Relaxed point defects in Hg3CdTe4 (P-43m)

Each is one defect in a periodic cell, named by the atoms that it adds and removes. Nearby atoms may have rearranged, and its site needn't be the most stable one. Unless it was free, the lattice is the bulk crystal's, which may come from another functional.

One Cd vacancy (Cd5Hg18Te24), relaxed in r2SCAN+rVV10:
47
Lattice="-6.5247 0 -13.0494 -13.0494 -6.5247 -6.5247 -13.0494 6.5247 -6.5247" pbc="T T T"
Hg -29.46 0.121 -22.934
Te -24.442 -1.657 -21.192
Te -27.734 1.606 -21.224
Hg -22.733 -3.365 -19.67
Cd -26.079 -0.007 -19.551
Hg -22.742 3.341 -19.426
Te -18.15 -5.099 -18.151
Te -17.951 1.672 -17.951
Te -21.214 -1.647 -17.937
Te -24.449 1.648 -17.923
Hg -19.479 -3.363 -16.42
Hg -19.721 3.342 -16.404
Hg -13.031 -3.238 -16.291
Hg -16.328 0.02 -16.329
Hg -22.921 -0.133 -16.247
Te -17.958 -1.657 -14.708
Te -11.378 -1.625 -14.661
Te -21.238 1.646 -14.714
Te -14.675 1.626 -14.663
Te -17.958 4.899 -14.72
Te -24.665 -1.419 -14.485
Cd -19.609 0 -13.083
Hg -16.312 -3.269 -13.049
Cd -13.014 0 -13.015
Hg -16.312 3.314 -13.049
Te -7.959 -1.419 -11.613
Te -14.665 -1.657 -11.391
Te -21.245 -1.625 -11.438
Te -17.948 1.626 -11.436
Te -11.385 1.646 -11.384
Te -14.666 4.899 -11.379
Hg -9.702 -0.133 -9.851
Hg -19.592 -3.238 -9.808
Hg -16.296 0.02 -9.77
Hg -13.145 -3.363 -9.679
Hg -12.903 3.342 -9.695
Te -11.409 -1.647 -8.162
Te -8.174 1.648 -8.175
Te -14.672 1.672 -8.148
Te -14.473 -5.099 -7.948
Hg -9.881 3.341 -6.673
Cd -13.049 0.005 -6.525
Cd -6.544 -0.007 -6.548
Hg -9.89 -3.365 -6.428
Te -8.182 -1.657 -4.906
Te -4.889 1.606 -4.875
Hg -3.164 0.121 -3.165

One Te vacancy (Cd6Hg18Te23), relaxed in r2SCAN+rVV10:
47
Lattice="6.5247 -6.5247 6.5247 6.5247 -6.5247 -6.5247 6.5247 13.0494 0" pbc="T T T"
Te 8.213 1.607 -4.869
Te 11.299 4.963 -4.807
Te 11.341 -1.56 -4.746
Hg 7.317 -4.526 -4.524
Hg 13.02 3.223 -3.423
Hg 9.806 6.671 -2.976
Hg 10.126 -6.858 -2.873
Hg 9.594 0.002 -2.91
Te 7.845 -1.866 -1.874
Te 5.09 -4.649 -1.79
Te 14.564 -1.634 -1.635
Te 4.884 1.588 -1.582
Te 11.432 1.661 -1.604
Te 8.051 4.925 -1.614
Te 14.513 4.94 -1.623
Te 11.311 -11.296 -1.542
Te 11.379 -4.795 -1.531
Te 1.567 -1.506 -1.538
Hg 3.553 3.664 -0.313
Hg 9.808 9.749 -0.14
Cd 6.389 -6.345 0.009
Hg 16.27 -3.199 -0.03
Hg 9.595 -2.956 -0.046
Cd 6.625 -0.088 -0.037
Cd 19.409 0.048 0.045
Hg 9.792 3.374 -0.034
Hg 9.732 -9.481 0.138
Cd 13.043 0.048 0.087
Cd 6.473 6.538 0.106
Cd 12.902 -6.491 0.176
Te 8.239 -4.905 1.602
Te 4.911 -1.667 1.613
Te 8.218 1.597 1.577
Te 8.233 8.15 1.617
Te 11.377 -1.616 1.665
Te 14.726 1.662 1.672
Te 11.418 4.954 1.663
Te 11.584 -8.312 1.839
Hg 9.834 -6.618 3.203
Hg 6.537 -3.425 3.226
Hg 13.035 -3.348 3.215
Hg 6.515 3.15 3.158
Hg 13.091 3.292 3.268
Hg 9.764 0.004 3.36
Hg 9.791 6.508 3.374
Te 7.988 -1.587 4.924
Te 11.422 1.668 4.938

One Te vacancy (Cd6Hg18Te23, charge +1, atomic moments summing to 0.6 μB), relaxed in r2SCAN+rVV10:
47
Lattice="6.5247 -6.5247 6.5247 6.5247 -6.5247 -6.5247 6.5247 13.0494 0" pbc="T T T"
Te 8.245 1.619 -4.851
Te 11.411 -1.524 -4.761
Te 11.313 4.894 -4.781
Hg 6.19 -4.387 -4.385
Hg 13.031 3.171 -3.333
Hg 9.725 6.567 -3.06
Hg 9.624 -0.049 -2.978
Hg 10.232 -6.895 -2.843
Te 7.869 -1.865 -1.853
Te 4.971 -4.781 -1.682
Te 14.554 4.941 -1.668
Te 11.325 -11.295 -1.606
Te 14.615 -1.613 -1.612
Te 4.972 1.584 -1.594
Te 11.42 1.639 -1.593
Te 8.056 4.878 -1.584
Te 11.436 -4.796 -1.521
Te 1.541 -1.491 -1.509
Hg 3.688 3.697 -0.353
Hg 3.267 -3.179 -0.057
Hg 9.636 -3.004 -0.067
Cd 6.486 -6.422 0.027
Hg 16.285 -3.23 -0.034
Cd 6.711 -0.064 -0.035
Cd 19.306 0.031 0.045
Hg 9.813 3.346 -0.008
Hg 9.699 -9.576 0.068
Cd 13.057 -6.476 0.094
Cd 13.062 0.057 0.07
Cd 6.525 6.576 0.073
Te 8.29 -4.927 1.594
Te 5.003 -1.658 1.612
Te 11.403 -1.609 1.64
Te 8.224 1.637 1.616
Te 8.245 8.179 1.616
Te 11.514 -8.202 1.719
Te 14.724 1.673 1.686
Te 11.435 4.95 1.659
Hg 6.615 -3.416 3.219
Hg 13.051 -3.3 3.183
Hg 6.543 3.21 3.199
Hg 9.81 -6.572 3.326
Hg 9.807 0.027 3.31
Hg 13.071 3.306 3.282
Hg 9.771 6.503 3.321
Te 8.083 -1.611 4.894
Te 11.444 1.668 4.928

One Te vacancy (Cd12Hg36Te47, charge +2), relaxed in r2SCAN+rVV10:
95
Lattice="6.5247 13.0494 6.5247 6.5247 6.5247 -13.0494 -6.5247 13.0494 -6.5247" pbc="T T T"
Te 1.56 17.91 -14.67
Hg -3.225 16.355 -13.082
Hg 3.248 16.299 -13.031
Cd 0.015 19.584 -12.99
Hg 3.226 22.799 -12.934
Te 4.85 11.436 -11.481
Te 1.603 14.67 -11.438
Te -1.638 17.951 -11.402
Te 4.885 17.95 -11.436
Te 1.61 21.182 -11.358
Te 4.891 24.471 -11.411
Hg -0.031 9.834 -9.751
Hg 3.251 13.101 -9.794
Hg 0.015 16.315 -9.796
Hg 6.505 16.351 -9.77
Hg 3.285 19.548 -9.759
Hg 6.516 22.824 -9.791
Hg 3.248 26.1 -9.788
Hg 6.54 29.26 -9.823
Hg 6.148 10.187 -9.397
Te 1.648 11.429 -8.163
Te -1.612 14.616 -8.181
Te 4.923 14.665 -8.159
Te 8.171 17.95 -8.156
Te 4.899 21.199 -8.153
Te 1.629 24.465 -8.159
Te 8.145 24.469 -8.172
Te 4.89 27.716 -8.155
Te 4.872 8.09 -8.141
Te 8.249 11.44 -8.144
Te 1.618 17.938 -8.146
Hg -2.868 16.712 -6.906
Hg 3.298 16.328 -6.563
Hg 3.255 9.786 -6.517
Cd 6.555 13.034 -6.528
Cd 0.057 13.061 -6.505
Hg 9.761 16.3 -6.504
Cd 6.508 19.544 -6.547
Cd 0.002 19.564 -6.498
Hg 3.257 22.83 -6.544
Hg 9.684 22.806 -6.508
Cd 6.515 26.078 -6.539
Te -1.616 11.382 -4.96
Te 1.617 8.142 -4.925
Te 4.904 11.412 -4.913
Te 1.699 14.657 -4.918
Te 8.142 14.672 -4.892
Te 4.891 17.94 -4.898
Te 1.636 21.2 -4.907
Te 8.073 21.212 -4.894
Te 4.886 24.462 -4.911
Te 11.391 17.924 -4.827
Te -1.613 17.966 -4.807
Hg 3.236 26.132 -3.364
Hg 3.259 6.576 -3.273
Hg 0.031 9.772 -3.276
Hg 0.123 16.276 -3.305
Hg 6.509 16.306 -3.27
Hg 3.262 19.576 -3.278
Hg 9.685 19.606 -3.29
Hg 0.029 22.83 -3.282
Hg -3.223 6.515 -3.224
Hg 6.494 9.806 -3.235
Hg 3.299 13.024 -3.24
Hg -2.864 12.669 -2.864
Te 1.571 4.912 -1.675
Te 1.703 24.452 -1.653
Te 4.898 8.142 -1.609
Te -1.621 8.172 -1.625
Te 1.62 11.427 -1.64
Te 4.9 14.677 -1.626
Te -1.599 14.758 -1.605
Te 1.641 17.947 -1.635
Te 8.141 17.937 -1.639
Te -1.615 21.23 -1.618
Te 4.897 21.193 -1.637
Cd 0.015 6.561 0.016
Hg 3.287 9.825 -0.023
Cd 6.503 13.017 -0.017
Cd 0.003 13.058 0.001
Hg 3.257 16.299 -0.008
Cd -0.031 19.536 -0.032
Cd 6.51 19.553 -0.01
Hg 3.23 22.734 0.018
Te 8.157 14.686 1.546
Te 1.606 8.219 1.601
Te 4.897 11.424 1.647
Te 1.62 14.683 1.62
Te 4.879 17.944 1.62
Te 1.622 21.123 1.621
Hg 3.236 6.672 3.23
Hg 3.248 13.071 3.246
Hg 6.546 16.284 3.158
Te 4.873 14.75 4.868
Cd 6.136 12.661 6.137

One Te vacancy (Cd6Hg18Te23, charge +2), relaxed in HSE06:
47
Lattice="6.5247 -6.5247 6.5247 6.5247 -6.5247 -6.5247 6.5247 13.0494 0" pbc="T T T"
Te 11.44 -1.616 -4.845
Te 11.389 4.863 -4.845
Hg 9.784 0.077 -3.301
Hg 13.045 3.184 -3.295
Hg 6.545 3.275 -3.272
Hg 9.708 6.523 -3.298
Hg 10.174 -6.904 -2.879
Hg 6.147 -2.869 -2.879
Te 11.389 -11.358 -1.653
Te 1.682 -1.664 -1.654
Te 4.934 1.574 -1.658
Te 11.454 -4.838 -1.617
Te 8.216 -1.594 -1.612
Te 14.681 -1.624 -1.629
Te 11.419 1.625 -1.625
Te 8.151 4.894 -1.623
Te 14.623 4.863 -1.626
Te 11.387 8.102 -1.627
Hg 3.641 3.637 -0.388
Cd 6.524 -6.523 0.023
Cd 13.077 -6.469 0.032
Hg 9.791 -3.264 0.045
Hg 16.308 -3.267 -0.033
Cd 6.59 0.034 0.04
Cd 13.026 -0.029 -0.015
Hg 16.221 3.211 0.027
Hg 9.81 3.289 -0.029
Cd 6.528 6.524 0.001
Hg 9.745 9.71 0.024
Te 11.384 -8.139 1.566
Te 8.156 -4.9 1.609
Te 14.689 -4.863 1.627
Te 4.916 -1.661 1.572
Te 11.418 -1.637 1.646
Te 14.626 1.606 1.631
Te 8.211 1.65 1.62
Te 11.425 4.898 1.634
Te 8.153 8.12 1.644
Hg 9.763 -6.504 3.218
Hg 6.556 -3.289 3.214
Hg 6.615 3.25 3.224
Hg 9.81 0.021 3.255
Hg 13.026 3.251 3.255
Hg 9.79 6.505 3.258
Te 8.105 -1.594 4.866
Te 11.426 1.627 4.907
Cd 12.679 6.158 6.158

One Te vacancy (Cd6Hg18Te23, charge +1, atomic moments summing to 0.6 μB), relaxed in HSE06:
47
Lattice="6.5247 -6.5247 6.5247 6.5247 -6.5247 -6.5247 6.5247 13.0494 0" pbc="T T T"
Te 8.245 1.613 -4.861
Te 11.415 -1.55 -4.766
Te 11.315 4.913 -4.783
Hg 6.163 -4.196 -4.234
Hg 13.02 3.167 -3.377
Hg 9.652 -0.029 -2.996
Hg 9.701 6.55 -3.046
Hg 10.236 -6.871 -2.86
Te 7.935 -1.835 -1.821
Te 4.934 -4.818 -1.654
Te 14.563 4.942 -1.71
Te 11.343 -11.292 -1.596
Te 14.629 -1.625 -1.624
Te 4.969 1.584 -1.604
Te 11.434 1.65 -1.604
Te 8.055 4.855 -1.586
Te 11.452 -4.799 -1.539
Te 1.542 -1.507 -1.522
Hg 3.679 3.673 -0.335
Hg 9.64 -9.599 0.029
Cd 6.511 -6.444 0.024
Hg 3.244 -3.164 -0.03
Hg 16.289 -3.22 -0.024
Hg 9.674 -3.021 -0.049
Cd 6.69 -0.067 -0.031
Cd 19.303 0.03 0.044
Hg 9.823 3.336 -0.007
Cd 13.079 -6.483 0.064
Cd 13.069 0.045 0.059
Cd 6.523 6.558 0.074
Te 11.44 -8.17 1.645
Te 8.279 -4.918 1.597
Te 4.999 -1.672 1.619
Te 11.413 -1.607 1.649
Te 8.231 1.626 1.611
Te 8.246 8.158 1.623
Te 14.714 1.67 1.688
Te 11.435 4.946 1.658
Hg 6.61 -3.417 3.223
Hg 13.048 -3.32 3.168
Hg 6.556 3.195 3.186
Hg 9.794 -6.549 3.342
Hg 9.807 0.029 3.315
Hg 13.048 3.289 3.277
Hg 9.797 6.507 3.345
Te 8.109 -1.626 4.884
Te 11.438 1.665 4.94

One Te vacancy (Cd6Hg18Te23), relaxed in HSE06:
47
Lattice="6.5247 -6.5247 6.5247 6.5247 -6.5247 -6.5247 6.5247 13.0494 0" pbc="T T T"
Te 8.196 1.617 -4.867
Te 11.358 -1.573 -4.768
Te 11.311 4.949 -4.81
Hg 7.269 -4.532 -4.531
Hg 13.023 3.227 -3.411
Hg 9.618 0.011 -2.953
Hg 9.795 6.661 -3.002
Hg 10.149 -6.878 -2.856
Te 5.047 -4.677 -1.763
Te 7.891 -1.814 -1.821
Te 11.322 -11.306 -1.556
Te 14.582 -1.633 -1.632
Te 1.578 -1.531 -1.554
Te 4.888 1.606 -1.6
Te 11.424 1.667 -1.604
Te 8.071 4.927 -1.609
Te 14.538 4.929 -1.613
Te 11.392 -4.81 -1.542
Hg 3.57 3.672 -0.326
Hg 9.801 9.755 -0.121
Cd 6.396 -6.358 0.007
Hg 16.27 -3.201 -0.022
Hg 9.616 -2.995 -0.032
Cd 6.591 -0.067 -0.019
Cd 19.392 0.012 0.01
Hg 9.789 3.368 -0.023
Hg 9.728 -9.512 0.132
Cd 13.043 0.048 0.078
Cd 6.483 6.543 0.096
Cd 12.917 -6.493 0.162
Te 8.218 -4.903 1.617
Te 4.917 -1.679 1.63
Te 8.202 1.605 1.59
Te 8.22 8.158 1.623
Te 11.375 -1.609 1.666
Te 14.708 1.669 1.681
Te 11.41 4.958 1.665
Te 11.544 -8.278 1.81
Hg 9.824 -6.603 3.212
Hg 6.542 -3.414 3.239
Hg 13.037 -3.33 3.215
Hg 6.516 3.157 3.165
Hg 13.071 3.292 3.269
Hg 9.765 0.018 3.351
Hg 9.785 6.515 3.37
Te 8.018 -1.582 4.913
Te 11.415 1.669 4.942
